Relaxed structures from a DFT study of one Ar atom on free-standing pristine monolayer 1H-MoSe2

They can include metastable forms, forms that only their symmetry keeps from distorting, and reference structures, such as a clean host or a free molecule. Many lattices were held, and may come from another functional. Learned potentials proposed many of the starting structures, and made any amorphous part.

A sheet (27 Mo and 54 Se atoms), relaxed in r2SCAN+rVV10:
81
Lattice="14.8841 8.5933 0 -14.8841 8.5933 0 0 0 17" pbc="T T F"
Se -1.653 0.955 6.842
Se 1.654 0.955 6.842
Se -6.615 3.819 6.84
Se -3.307 3.819 6.841
Se 0 3.819 6.842
Se 3.308 3.819 6.842
Se 6.615 3.819 6.842
Se -11.577 6.684 6.841
Se -8.269 6.684 6.84
Se -4.962 6.684 6.84
Se -1.654 6.683 6.84
Se 1.654 6.683 6.841
Se 4.961 6.683 6.841
Se 8.269 6.683 6.841
Se 11.577 6.684 6.841
Se -9.923 9.549 6.842
Se -6.616 9.548 6.841
Se -3.308 9.548 6.84
Se 0 9.548 6.84
Se 3.308 9.548 6.84
Se 6.615 9.548 6.84
Se 9.923 9.548 6.841
Se -4.962 12.413 6.841
Se -1.654 12.413 6.84
Se 1.654 12.413 6.84
Se 4.961 12.413 6.84
Se 0 15.278 6.841
Mo -3.308 1.91 8.5
Mo 0 1.91 8.501
Mo 3.308 1.91 8.501
Mo -8.269 4.774 8.499
Mo -4.961 4.774 8.499
Mo -1.654 4.774 8.5
Mo 1.654 4.774 8.501
Mo 4.961 4.774 8.501
Mo 8.269 4.774 8.501
Mo -13.231 7.639 8.5
Mo -9.923 7.639 8.5
Mo -6.615 7.639 8.499
Mo -3.308 7.638 8.499
Mo 0 7.638 8.499
Mo 3.307 7.638 8.5
Mo 6.615 7.639 8.5
Mo 9.923 7.639 8.5
Mo 13.23 7.638 8.5
Mo -8.269 10.503 8.501
Mo -4.961 10.503 8.499
Mo -1.654 10.503 8.499
Mo 1.654 10.503 8.499
Mo 4.961 10.503 8.499
Mo 8.269 10.503 8.499
Mo -3.307 13.367 8.5
Mo 0 13.367 8.499
Mo 3.308 13.367 8.499
Se -1.654 0.955 10.16
Se 1.654 0.955 10.16
Se -6.615 3.819 10.158
Se -3.308 3.82 10.159
Se 0 3.82 10.16
Se 3.308 3.82 10.16
Se 6.615 3.819 10.16
Se -11.576 6.683 10.159
Se -8.269 6.683 10.159
Se -4.961 6.684 10.158
Se -1.654 6.684 10.158
Se 1.653 6.684 10.159
Se 4.961 6.684 10.159
Se 8.269 6.684 10.159
Se 11.576 6.683 10.159
Se -9.923 9.548 10.16
Se -6.615 9.548 10.159
Se -3.307 9.548 10.158
Se 0 9.548 10.158
Se 3.307 9.548 10.158
Se 6.615 9.549 10.159
Se 9.922 9.548 10.159
Se -4.961 12.412 10.159
Se -1.654 12.412 10.158
Se 1.654 12.412 10.158
Se 4.961 12.412 10.158
Se 0 15.276 10.159

A sheet (1 Ar, 27 Mo and 54 Se atoms), relaxed in r2SCAN+rVV10:
82
Lattice="14.8841 8.5933 0 -14.8841 8.5933 0 0 0 17" pbc="T T F"
Se -1.653 0.955 5.168
Se 1.654 0.955 5.168
Se -6.616 3.819 5.169
Se -3.307 3.82 5.167
Se 0 3.819 5.168
Se 3.308 3.82 5.168
Se 6.615 3.819 5.169
Se -11.577 6.684 5.169
Se -8.269 6.684 5.168
Se -4.962 6.684 5.168
Se -1.654 6.683 5.168
Se 1.654 6.683 5.168
Se 4.962 6.684 5.169
Se 8.269 6.683 5.168
Se 11.576 6.684 5.169
Se -9.922 9.548 5.168
Se -6.615 9.548 5.169
Se -3.307 9.548 5.168
Se 0 9.548 5.169
Se 3.308 9.548 5.168
Se 6.615 9.548 5.168
Se 9.922 9.548 5.167
Se -4.961 12.413 5.168
Se -1.654 12.413 5.167
Se 1.654 12.413 5.168
Se 4.961 12.412 5.168
Se 0 15.277 5.167
Mo -3.308 1.91 6.825
Mo 0 1.91 6.827
Mo 3.308 1.91 6.826
Mo -8.27 4.775 6.827
Mo -4.961 4.774 6.827
Mo -1.653 4.774 6.827
Mo 1.654 4.774 6.828
Mo 4.962 4.774 6.828
Mo 8.269 4.774 6.827
Mo -13.23 7.638 6.827
Mo -9.923 7.638 6.827
Mo -6.616 7.638 6.827
Mo -3.307 7.638 6.827
Mo 0 7.637 6.827
Mo 3.308 7.638 6.828
Mo 6.616 7.639 6.827
Mo 9.922 7.639 6.827
Mo 13.231 7.638 6.826
Mo -8.269 10.503 6.827
Mo -4.96 10.503 6.827
Mo -1.654 10.503 6.827
Mo 1.655 10.503 6.827
Mo 4.961 10.503 6.827
Mo 8.269 10.502 6.827
Mo -3.307 13.367 6.827
Mo 0 13.368 6.826
Mo 3.308 13.367 6.828
Se -1.655 0.956 8.484
Se 1.655 0.955 8.485
Se -6.615 3.819 8.485
Se -3.308 3.819 8.485
Se 0 3.819 8.487
Se 3.308 3.819 8.486
Se 6.615 3.819 8.486
Se -11.577 6.684 8.487
Se -8.269 6.684 8.487
Se -4.961 6.684 8.486
Se -1.654 6.683 8.487
Se 1.654 6.683 8.487
Se 4.962 6.684 8.486
Se 8.269 6.684 8.487
Se 11.577 6.684 8.486
Se -9.923 9.548 8.486
Se -6.615 9.548 8.486
Se -3.307 9.548 8.486
Se 0 9.548 8.485
Se 3.308 9.548 8.487
Se 6.615 9.548 8.486
Se 9.923 9.548 8.485
Se -4.961 12.413 8.486
Se -1.653 12.413 8.486
Se 1.653 12.413 8.486
Se 4.961 12.413 8.487
Se 0 15.276 8.486
Ar -14.871 8.587 11.833

A sheet (1 Ar, 27 Mo and 54 Se atoms), relaxed in r2SCAN+rVV10:
82
Lattice="14.8841 8.5933 0 -14.8841 8.5933 0 0 0 17" pbc="T T F"
Ar -0.034 0.022 5.147
Se -1.655 0.955 8.536
Se 1.655 0.955 8.536
Se -6.615 3.819 8.535
Se -3.308 3.819 8.536
Se 0 3.819 8.534
Se 3.308 3.819 8.535
Se 6.616 3.819 8.535
Se -11.577 6.684 8.534
Se -8.269 6.684 8.535
Se -4.961 6.683 8.535
Se -1.654 6.683 8.535
Se 1.654 6.683 8.535
Se 4.962 6.684 8.535
Se 8.27 6.684 8.535
Se 11.577 6.684 8.534
Se -9.922 9.549 8.536
Se -6.615 9.548 8.535
Se -3.307 9.548 8.535
Se 0 9.548 8.535
Se 3.308 9.548 8.535
Se 6.616 9.548 8.535
Se 9.923 9.548 8.536
Se -4.961 12.412 8.535
Se -1.653 12.412 8.535
Se 1.654 12.412 8.535
Se 4.961 12.412 8.535
Se 0 15.275 8.536
Mo -3.308 1.909 10.195
Mo 0 1.91 10.194
Mo 3.308 1.909 10.195
Mo -8.269 4.774 10.194
Mo -4.961 4.774 10.194
Mo -1.653 4.773 10.194
Mo 1.654 4.773 10.194
Mo 4.962 4.774 10.194
Mo 8.27 4.774 10.194
Mo -13.23 7.638 10.194
Mo -9.923 7.638 10.194
Mo -6.615 7.639 10.194
Mo -3.307 7.638 10.194
Mo 0 7.638 10.194
Mo 3.308 7.638 10.194
Mo 6.615 7.638 10.194
Mo 9.924 7.638 10.194
Mo 13.23 7.638 10.194
Mo -8.268 10.503 10.194
Mo -4.961 10.503 10.194
Mo -1.653 10.502 10.194
Mo 1.654 10.502 10.194
Mo 4.961 10.502 10.194
Mo 8.269 10.503 10.194
Mo -3.307 13.368 10.194
Mo 0 13.367 10.195
Mo 3.308 13.368 10.194
Se -1.653 0.955 11.853
Se 1.654 0.955 11.853
Se -6.615 3.819 11.853
Se -3.307 3.82 11.853
Se 0 3.819 11.853
Se 3.308 3.82 11.853
Se 6.616 3.819 11.853
Se -11.577 6.684 11.853
Se -8.269 6.684 11.853
Se -4.961 6.684 11.853
Se -1.654 6.683 11.852
Se 1.654 6.683 11.852
Se 4.962 6.684 11.853
Se 8.27 6.684 11.853
Se 11.577 6.684 11.853
Se -9.922 9.548 11.853
Se -6.615 9.548 11.853
Se -3.307 9.548 11.853
Se 0 9.547 11.853
Se 3.308 9.548 11.853
Se 6.615 9.548 11.853
Se 9.923 9.548 11.853
Se -4.961 12.412 11.853
Se -1.654 12.412 11.853
Se 1.654 12.412 11.853
Se 4.961 12.412 11.853
Se 0 15.277 11.853
